Relaxed structures from a DFT study of F at the asymmetric 52.2° grain boundary (3 -4 0)/(2 -11 10) (Σ75) in CsCl-type NiAl

They can include metastable forms and reference structures, such as a clean host or a free molecule. Learned potentials proposed many of the starting structures, and made any amorphous part.

A form of the boundary (Al159F8Ni159), relaxed in r2SCAN:
326
Lattice="8.5913 0 0.0058 -2.8638 14.3188 -0.0113 1.692 -5.9457 31.8264" pbc="T T T"
Al 0 0 0
Al 5.75 -0.001 0.01
Ni -1.423 12.311 0.385
Ni 1.435 12.327 0.383
Ni 4.317 12.314 0.372
Al 0.011 10.314 0.606
Al 2.874 10.321 0.602
Al 5.748 10.31 0.602
Ni -1.415 8.293 0.822
Ni 1.439 8.304 0.842
Ni 4.294 8.307 0.847
Al 0.011 6.299 1.147
Al 2.846 6.294 1.156
Al 5.719 6.298 1.159
Ni 1.421 4.276 1.401
Ni 4.276 4.274 1.419
Ni 7.143 4.29 1.416
Al -0.027 2.282 1.641
Al 5.715 2.271 1.637
Al 2.848 2.275 1.65
Ni 1.382 0.297 2.013
Ni 4.303 0.273 1.979
Ni 7.182 0.271 2.045
Al -0.001 12.604 2.387
Al 2.878 12.604 2.36
Al 5.76 12.608 2.379
Ni -1.42 10.599 2.641
Ni 1.444 10.615 2.616
Ni 4.341 10.617 2.619
Al 0.01 8.591 2.844
Al 2.904 8.596 2.818
Al 5.736 8.585 2.807
Ni 1.396 6.599 3.221
Ni 4.258 6.579 3.162
Ni 7.209 6.581 3.155
Al -0.029 4.597 3.396
Al 2.842 4.571 3.413
Al 5.704 4.575 3.401
Ni 4.295 2.549 3.639
Ni 1.357 2.571 3.637
Ni 7.124 2.582 3.619
Al 2.803 0.568 3.912
Al 5.76 0.55 4.004
Al 8.531 0.525 4.13
Ni 4.31 12.835 4.362
Ni 1.468 12.883 4.414
Ni -1.385 12.911 4.476
Al 2.891 10.875 4.622
Ni -1.493 8.845 4.744
Ni 1.549 8.86 4.704
Al 0.052 10.84 4.672
Al 5.82 10.932 4.699
Ni 4.376 8.909 4.82
Al 5.728 6.871 5.022
Al 2.866 6.82 5.158
Ni 1.375 4.86 5.364
Ni 4.335 4.873 5.422
Ni 7.064 4.873 5.42
Al -0.04 6.887 5.414
Al -0.103 2.918 5.584
Al 2.806 2.934 5.6
Ni 4.168 0.833 5.737
Al 5.656 2.794 5.674
Ni 1.459 0.835 5.947
Al 2.975 -1.092 6.53
Al 5.893 -1.077 6.466
Ni 5.715 13.012 6.544
Ni 0.119 9.055 6.559
Ni 4.328 10.903 6.568
Ni -1.214 11.215 6.694
Ni 1.539 11.181 6.651
F 3.057 7.241 6.918
Al 2.72 9.085 6.861
Al 6.053 9.105 6.933
Al 7.861 0.829 7.257
Al 6 5.497 7.515
Ni 5.511 1.284 7.611
Ni 0.924 2.703 7.617
Ni 7.024 3.21 7.564
Ni -0.107 5.183 7.578
F 5.753 7.37 7.566
Al 3.026 1.545 7.702
Ni 4.411 3.705 7.74
Al 2.25 4.761 7.665
Al 0.414 7.387 8.151
F 2.906 8.766 8.637
Al -0.158 10.068 8.584
Ni 5.877 10.777 8.706
Al 3.528 11.404 8.707
Al 1.649 -1.621 8.816
Ni 1.187 12.118 8.917
Ni 7.946 -0.925 9.083
Al 5.608 -0.336 9.259
Al 0.94 1.016 9.389
F 4.169 6.852 9.377
Ni 3.276 0.212 9.516
Ni 7.14 1.66 9.51
Al 4.762 2.284 9.65
Ni 2.449 3.048 9.613
Al -0.011 3.676 9.598
Ni 6.194 4.257 9.709
Al 3.887 5.086 9.803
Ni 1.349 5.724 9.872
Al -1.079 6.252 10.035
Al 2.756 7.724 10.142
Ni 0.231 8.33 10.376
Al 6.47 9.086 10.39
Ni 4.181 9.902 10.709
Al 1.73 10.412 10.66
Ni -0.64 11.061 10.734
Al 5.625 11.784 10.888
Ni 6.11 -1.953 10.983
Al 3.716 -1.342 11.183
Ni 1.36 -0.593 11.172
Al 7.55 0.071 11.294
Ni 5.144 0.676 11.45
Al 2.776 1.447 11.5
Ni 0.374 2.091 11.519
Al 6.591 2.729 11.648
Ni 4.189 3.482 11.704
Al 1.816 4.097 11.751
Ni -0.552 4.712 11.821
Al 5.657 5.418 11.924
Ni 3.216 6.055 12.096
Al 0.861 6.722 12.121
Ni 7.064 7.424 12.2
Al 4.684 8.087 12.303
Ni 2.324 8.729 12.317
Al -0.1 9.425 12.551
Ni 6.12 10.103 12.678
Al 3.717 10.774 12.834
Ni 1.341 11.404 12.92
Al 1.808 -2.222 12.983
Ni 8.021 -1.538 13.094
Al 5.625 -0.903 13.214
Ni 3.221 -0.188 13.296
Al 0.84 0.477 13.359
Ni 7.023 1.115 13.476
Al 4.659 1.819 13.563
Ni 2.269 2.49 13.641
Al -0.108 3.132 13.716
Ni 6.107 3.807 13.794
Al 3.729 4.465 13.905
Ni 1.356 5.127 13.968
Al 7.554 5.787 14.049
Ni 5.179 6.469 14.114
Al 2.783 7.138 14.241
Ni 0.399 7.772 14.319
Al 6.608 8.451 14.448
Ni 4.233 9.115 14.569
Al 1.832 9.768 14.64
Ni -0.566 10.462 14.761
Al 5.637 11.142 14.877
Ni 6.1 -2.503 15.006
Al 3.707 -1.824 15.074
Ni 1.314 -1.144 15.161
Al 7.521 -0.481 15.288
Ni 5.129 0.194 15.38
Al 2.74 0.866 15.473
Ni 0.36 1.525 15.553
Al 6.572 2.188 15.654
Ni 4.185 2.849 15.747
Al 1.801 3.51 15.837
Ni -0.575 4.176 15.911
Al 5.64 4.842 15.984
Ni 3.256 5.504 16.074
Al 0.869 6.164 16.167
Ni 7.081 6.827 16.269
Al 4.701 7.487 16.348
Ni 2.311 8.158 16.441
Al -0.08 8.833 16.534
Ni 6.126 9.496 16.661
Al 3.734 10.176 16.748
Ni 1.34 10.855 16.815
Al 1.804 -2.79 16.944
Ni 8.007 -2.11 17.06
Al 5.609 -1.415 17.182
Ni 3.208 -0.763 17.253
Al 0.833 -0.099 17.374
Ni 7.042 0.58 17.503
Al 4.658 1.215 17.58
Ni 2.262 1.884 17.708
Al -0.113 2.565 17.772
Ni 6.084 3.225 17.853
Al 3.712 3.887 17.916
Ni 1.334 4.545 18.027
Al 7.549 5.22 18.105
Ni 5.171 5.862 18.181
Al 2.781 6.533 18.258
Ni 0.418 7.238 18.345
Al 6.601 7.875 18.462
Ni 4.22 8.54 18.525
Al 1.815 9.255 18.608
Ni -0.58 9.89 18.727
Al 5.633 10.574 18.838
Ni 6.1 -3.051 18.901
Al 3.724 -2.421 18.988
Ni 1.321 -1.75 19.144
Al 7.541 -1.073 19.27
Ni 5.117 -0.377 19.504
Al 2.756 0.266 19.518
Ni 0.377 0.928 19.621
Al 6.58 1.63 19.7
Ni 4.225 2.297 19.725
Al 1.784 2.934 19.897
Ni 7.993 3.64 20
Al 5.625 4.255 20.07
Ni 3.252 4.87 20.117
Al 0.85 5.623 20.173
Ni 7.067 6.261 20.302
Al 4.664 6.905 20.321
Ni 2.297 7.676 20.371
Al -0.109 8.281 20.528
Ni 6.081 8.945 20.65
Al 3.725 9.694 20.638
Ni 1.331 10.305 20.838
Al 1.816 -3.432 20.933
Ni 8.081 -2.708 21.087
Ni 3.26 -1.549 21.113
Al 5.711 -2.06 21.162
Al 0.97 -0.733 21.432
Ni 7.209 0.022 21.445
Al 4.685 0.628 21.679
Al -0.072 2.1 21.781
Ni 6.092 2.629 21.949
Al 3.554 3.267 22.018
Ni 1.247 4.096 22.112
Al 7.452 4.676 22.223
Ni 4.991 5.305 22.208
Al 2.679 6.068 22.172
Ni 0.301 6.692 22.312
Ni 4.165 8.141 22.306
F 3.272 1.5 22.444
Al 6.501 7.336 22.432
Al 1.832 8.688 22.562
Ni -0.505 9.277 22.739
Ni 6.254 -3.765 22.905
Al 5.792 9.973 23.005
Al 3.912 -3.051 23.115
Ni 1.564 -2.425 23.115
Al 7.599 -1.716 23.237
F 4.534 -0.413 23.184
Al 7.027 0.965 23.67
Ni 3.03 4.648 24.082
Al 4.414 6.807 24.12
Ni 7.548 3.17 24.243
Al 5.191 3.591 24.156
Ni 6.516 5.649 24.204
Ni 1.93 7.069 24.21
F 1.688 0.982 24.255
Al 1.441 2.855 24.307
Ni 0.417 5.143 24.257
Al -0.421 7.524 24.565
Al 1.388 -0.753 24.888
F 4.384 1.112 24.903
Al 4.721 -0.733 24.961
Ni 8.654 -2.862 25.127
Ni 5.902 -2.829 25.17
Ni 1.726 -4.66 25.277
Ni 3.113 -2.551 25.253
Ni 7.322 -0.702 25.262
Al 4.466 9.445 25.291
Al 1.548 9.43 25.355
Ni 5.982 7.518 25.875
Al 1.785 5.558 26.147
Ni 3.272 7.519 26.084
Al 4.635 5.419 26.221
Al 7.544 5.434 26.237
Al 7.481 1.465 26.408
Ni 0.377 3.479 26.402
Ni 3.106 3.479 26.4
Ni 6.066 3.493 26.457
Al 4.575 1.532 26.663
Al 1.713 1.481 26.799
Ni 3.065 -0.557 27.002
Al 1.621 -2.58 27.122
Al 7.389 -2.488 27.149
Ni 5.892 -0.508 27.118
Ni 8.934 -0.493 27.078
Al 4.549 -2.523 27.199
Ni 8.826 -4.558 27.345
Ni 5.972 -4.531 27.407
Ni 3.13 -4.482 27.46
Al -1.09 7.827 27.691
Al 1.681 7.802 27.818
Al 4.638 7.784 27.91
Ni 0.317 5.771 28.202
Ni 3.145 5.803 28.182
Ni 6.084 5.782 28.185
Al 1.737 3.777 28.421
Al 4.599 3.781 28.408
Al 7.469 3.755 28.425
Ni 6.044 1.754 28.6
Ni 0.232 1.771 28.667
Ni 3.183 1.773 28.659
Al 1.705 -0.232 29.015
Al 4.537 -0.244 29.003
Al 7.431 -0.238 28.978
Ni 3.1 -2.265 29.202
Ni 5.997 -2.263 29.205
Ni 8.861 -2.247 29.181
Al 1.681 -4.256 29.442
Al 7.442 -4.251 29.434
Al 4.563 -4.252 29.461
Ni 0.259 8.081 29.776
Ni 3.137 8.079 29.843
Ni 6.059 8.055 29.809
Al 1.726 6.081 30.184
Al 4.593 6.077 30.171
Al 7.468 6.071 30.18
Ni 0.298 4.062 30.406
Ni 3.165 4.078 30.402
Ni 6.02 4.076 30.42
Al 1.721 2.054 30.662
Al 4.595 2.058 30.665
Al 7.43 2.054 30.674
Ni 3.147 0.045 30.975
Ni 6.002 0.048 30.98
Ni 8.856 0.059 30.999
Al 1.692 -1.957 31.219
Al 4.567 -1.969 31.22
Al 7.43 -1.962 31.215
Ni 3.124 -3.961 31.449
Ni 6.006 -3.974 31.439
Ni 8.863 -3.958 31.436
Al 1.691 8.353 31.812

A form of the boundary (Al157F8Ni157), relaxed in r2SCAN:
322
Lattice="8.5913 0 0.0083 -2.8638 14.3188 -0.0071 1.5453 -5.6244 31.3724" pbc="T T T"
Al 0 0 0
Al 2.866 -0.001 0.015
Ni -1.429 12.329 0.369
Ni 1.437 12.335 0.366
Ni 4.313 12.338 0.35
Al 0.01 10.322 0.566
Al 2.883 10.331 0.572
Al 5.735 10.321 0.56
Ni -1.42 8.286 0.805
Ni 1.439 8.318 0.818
Ni 4.293 8.293 0.828
Al 0.012 6.289 1.149
Al 2.836 6.29 1.155
Al 5.725 6.287 1.156
Ni 1.437 4.271 1.42
Ni 4.259 4.275 1.421
Ni 7.147 4.266 1.423
Al -0.006 2.251 1.694
Al 2.856 2.254 1.689
Al 5.698 2.255 1.658
Ni 1.435 0.292 2.106
Ni 4.314 0.278 2.138
Ni 7.133 0.274 2.132
Al 2.871 12.617 2.342
Al -0.009 12.615 2.38
Al 5.766 12.627 2.377
Ni -1.423 10.562 2.541
Ni 1.439 10.592 2.553
Ni 4.336 10.618 2.576
Al 0.011 8.569 2.803
Al 2.899 8.587 2.771
Al 5.717 8.574 2.764
Ni 4.248 6.57 3.125
Ni 7.216 6.558 3.148
Ni 1.388 6.561 3.218
Al -0.032 4.543 3.375
Al 2.842 4.543 3.436
Al 5.709 4.572 3.368
Ni 7.07 2.533 3.618
Ni 1.451 2.54 3.725
Ni 4.284 2.541 3.686
Al -0.019 0.545 4.156
Al 2.878 0.602 4.16
Ni 4.324 12.828 4.338
Al 5.713 0.515 4.376
Ni 1.425 12.863 4.355
Al 0.018 10.827 4.55
Al 2.868 10.916 4.531
Ni 1.56 8.844 4.649
Al 5.842 10.902 4.568
Ni -1.341 12.985 4.551
Ni -1.513 8.832 4.658
Ni 4.32 8.899 4.793
Al 5.708 6.895 4.98
Al 2.863 6.852 5.115
Ni 1.337 4.769 5.331
Ni 4.327 4.916 5.325
Ni 7.095 4.923 5.376
Al -0.032 6.903 5.359
Al -0.155 2.868 5.549
Al 5.658 2.949 5.625
Al 2.877 2.835 5.873
Ni 1.302 0.828 6.276
Ni 0.071 9.13 6.442
Ni 4.305 10.93 6.398
Al 3.281 -0.814 6.538
Ni 1.459 11.222 6.476
Al 5.621 12.975 6.476
Ni 5.876 -1.076 6.553
Ni -1.156 11.385 6.569
Al 2.663 9.229 6.714
Al 6.058 9.202 6.838
Ni 4.7 1.242 6.945
Al 7.228 0.952 7.032
F 2.919 6.854 6.964
Al 5.976 5.597 7.444
Ni 1.016 3.089 7.451
Ni 6.986 3.308 7.501
Al 2.286 5.155 7.506
Ni -0.155 5.331 7.524
F 5.695 7.467 7.458
Ni 4.339 3.881 7.592
Al 0.338 7.53 8.052
F 2.908 8.742 8.39
Al -0.216 10.201 8.434
Ni 5.834 10.954 8.517
Al 3.462 11.586 8.473
Al 1.613 -1.461 8.645
Ni 1.123 12.277 8.648
Ni 7.829 -0.733 8.815
Ni 3.077 0.52 8.817
Al 5.471 -0.135 8.856
Al 0.78 1.223 8.93
Al 4.693 2.383 9.282
F 4.168 6.977 9.301
Ni 7.02 1.778 9.381
Ni 2.404 3.239 9.414
Al -0.092 3.791 9.472
Ni 6.123 4.368 9.606
Al 3.85 5.212 9.677
Ni 1.303 5.833 9.74
Al -1.136 6.377 9.882
Al 2.699 7.852 9.976
Ni 0.176 8.49 10.214
Al 6.409 9.267 10.211
Al 1.661 10.589 10.432
Ni 4.099 10.077 10.475
Ni -0.711 11.273 10.535
Ni 5.968 -1.747 10.72
Al 5.521 11.978 10.664
Al 3.594 -1.045 10.79
Ni 1.258 -0.342 10.815
Al 7.469 0.218 11.082
Ni 5.106 0.861 11.147
Al 2.736 1.577 11.143
Ni 0.37 2.205 11.298
Al 6.551 2.855 11.473
Ni 4.17 3.574 11.485
Al 1.783 4.219 11.561
Ni -0.592 4.834 11.66
Al 5.604 5.561 11.766
Ni 3.142 6.195 11.92
Al 0.79 6.877 11.939
Ni 6.99 7.606 12.007
Al 4.608 8.264 12.103
Ni 2.242 8.905 12.104
Al -0.187 9.622 12.335
Ni 6.015 10.307 12.463
Al 3.608 10.965 12.588
Ni 1.219 11.64 12.627
Al 1.716 -2.001 12.711
Ni 7.921 -1.379 12.889
Al 5.546 -0.721 12.961
Ni 3.185 -0.011 12.995
Al 0.798 0.614 13.114
Ni 7.002 1.249 13.297
Al 4.623 1.952 13.328
Ni 2.237 2.607 13.378
Al -0.147 3.263 13.508
Ni 6.059 3.947 13.601
Al 3.672 4.61 13.693
Ni 1.281 5.273 13.753
Al 7.48 5.958 13.848
Ni 5.099 6.648 13.91
Al 2.7 7.308 14.03
Ni 0.316 7.969 14.095
Al 6.517 8.644 14.228
Ni 4.131 9.305 14.342
Al 1.74 9.969 14.389
Ni -0.651 10.668 14.505
Al 5.552 11.312 14.658
Ni 6.014 -2.342 14.783
Al 3.64 -1.648 14.824
Ni 1.252 -0.993 14.921
Al 7.463 -0.347 15.083
Ni 5.084 0.335 15.165
Al 2.694 1.006 15.227
Ni 0.31 1.655 15.324
Al 6.515 2.341 15.442
Ni 4.123 3.003 15.51
Al 1.742 3.661 15.596
Ni -0.644 4.342 15.685
Al 5.561 5.024 15.773
Ni 3.18 5.682 15.859
Al 0.788 6.344 15.927
Ni 6.993 7.03 16.046
Al 4.609 7.679 16.142
Ni 2.219 8.35 16.204
Al -0.16 9.032 16.287
Ni 6.052 9.678 16.448
Al 3.663 10.333 16.545
Ni 1.289 11.027 16.586
Al 1.751 -2.627 16.711
Ni 7.954 -1.984 16.864
Al 5.563 -1.284 16.98
Ni 3.172 -0.62 17.027
Al 0.786 0.041 17.141
Ni 6.987 0.716 17.274
Al 4.603 1.377 17.339
Ni 2.204 2.037 17.459
Al -0.177 2.727 17.522
Ni 6.022 3.412 17.617
Al 3.631 4.075 17.677
Ni 1.244 4.738 17.768
Al 7.451 5.422 17.861
Ni 5.067 6.078 17.991
Al 2.681 6.733 18.041
Ni 0.301 7.436 18.073
Al 6.505 8.071 18.255
Ni 4.118 8.696 18.374
Al 1.757 9.406 18.408
Ni -0.618 10.064 18.48
Ni 6.084 -2.955 18.742
Al 5.587 10.685 18.658
Al 3.696 -2.28 18.782
Ni 1.288 -1.622 18.906
Al 7.49 -0.937 19.034
Ni 5.061 -0.22 19.265
Al 2.695 0.421 19.266
Ni 0.313 1.079 19.363
Al 6.513 1.808 19.43
Ni 4.161 2.49 19.449
Al 1.699 3.124 19.603
Ni 7.895 3.851 19.709
Al 5.52 4.466 19.808
Ni 3.134 5.111 19.885
Al 0.752 5.83 19.896
Ni 6.934 6.48 20.072
Al 4.567 7.108 20.226
Ni 2.197 7.824 20.222
Al -0.166 8.467 20.287
Ni 6.046 9.027 20.554
Al 3.71 9.73 20.579
Ni 1.335 10.432 20.649
Al 1.782 -3.293 20.705
Ni 8.014 -2.588 20.834
Al 5.642 -1.904 20.937
Ni 3.204 -1.392 20.894
Al 0.894 -0.582 21.158
Ni 7.127 0.195 21.155
Al 4.604 0.833 21.393
Al -0.152 2.308 21.479
Ni 6 2.852 21.629
Al 3.453 3.473 21.692
Ni 1.18 4.317 21.764
Al 7.395 4.893 21.897
Ni 4.899 5.446 21.955
Ni 0.283 6.907 21.988
F 3.135 1.708 22.068
Al 2.61 6.301 22.087
Al 6.523 7.462 22.439
Al 1.832 8.82 22.513
Ni 4.226 8.165 22.552
Ni -0.526 9.418 22.554
Ni 6.18 -3.592 22.722
Al 5.69 10.145 22.724
Al 3.841 -2.901 22.896
Ni 1.47 -2.269 22.853
Al 7.519 -1.516 22.935
F 4.396 -0.057 22.979
Al 6.965 1.155 23.317
Ni 7.459 3.354 23.845
Ni 2.964 4.804 23.777
F 1.608 1.218 23.911
Al 1.327 3.088 23.926
Al 5.017 3.53 23.863
Ni 0.317 5.377 23.869
Ni 6.287 5.596 23.918
Al 0.076 7.733 24.338
F 4.384 1.831 24.405
Ni 2.603 7.443 24.424
Al 1.246 -0.517 24.531
Al 4.64 -0.544 24.655
Ni 8.46 -2.7 24.801
Al 4.022 9.498 24.831
Ni 1.427 9.761 24.817
Al 1.682 -4.29 24.893
Ni 5.844 -2.537 24.893
Ni 7.232 -0.445 24.927
Ni 2.998 -2.245 24.971
Ni 6.001 7.857 25.093
Al 4.426 5.85 25.496
Al 1.645 5.736 25.745
Al 7.459 5.817 25.82
Al 7.335 1.782 26.01
Ni 0.209 3.762 25.993
Ni 2.977 3.769 26.044
Ni 5.966 3.916 26.039
Al 4.44 1.833 26.254
Al 1.595 1.79 26.39
Ni 2.983 -0.214 26.576
Ni 5.744 -0.159 26.72
Ni 8.816 -0.147 26.711
Ni 8.644 -4.3 26.818
Al 1.461 -2.217 26.801
Al 4.435 -2.232 26.838
Al 7.285 -2.142 26.819
Ni 5.878 -4.178 27.014
Ni 2.979 -4.143 27.031
Al 1.59 8.17 26.993
Al 4.425 8.083 27.209
Al 7.322 8.14 27.213
Ni 5.852 6.145 27.644
Ni 3.019 6.144 27.683
Ni 0.233 6.152 27.752
Al 4.461 4.142 27.933
Al 1.594 4.113 28.001
Al 7.335 4.142 27.994
Ni 0.088 2.127 28.222
Ni 3.055 2.115 28.245
Ni 5.915 2.124 28.151
Al 1.586 0.111 28.605
Al 4.405 0.097 28.598
Al 7.292 0.116 28.566
Ni 2.967 -1.933 28.794
Ni 5.864 -1.907 28.817
Ni 8.726 -1.877 28.828
Al 1.537 -3.942 28.993
Al 4.432 -3.932 29.027
Al 7.312 -3.93 28.989
Ni 0.171 8.411 29.237
Ni 2.989 8.407 29.231
Ni 5.869 8.393 29.263
Al 1.605 6.43 29.711
Al 4.448 6.431 29.68
Al 7.309 6.434 29.675
Ni 0.156 4.419 29.946
Ni 3.044 4.41 29.948
Ni 5.867 4.414 29.949
Al 1.579 2.398 30.213
Al 4.467 2.395 30.214
Al 7.291 2.396 30.22
Ni 3.01 0.392 30.541
Ni 5.864 0.367 30.552
Ni 8.723 0.399 30.564
Al 1.568 -1.636 30.809
Al 4.421 -1.646 30.798
Al 7.293 -1.637 30.803
Ni 2.99 -3.653 31.019
Ni 5.866 -3.65 31.003
Ni 8.732 -3.644 31.001
Al 4.437 8.686 31.355
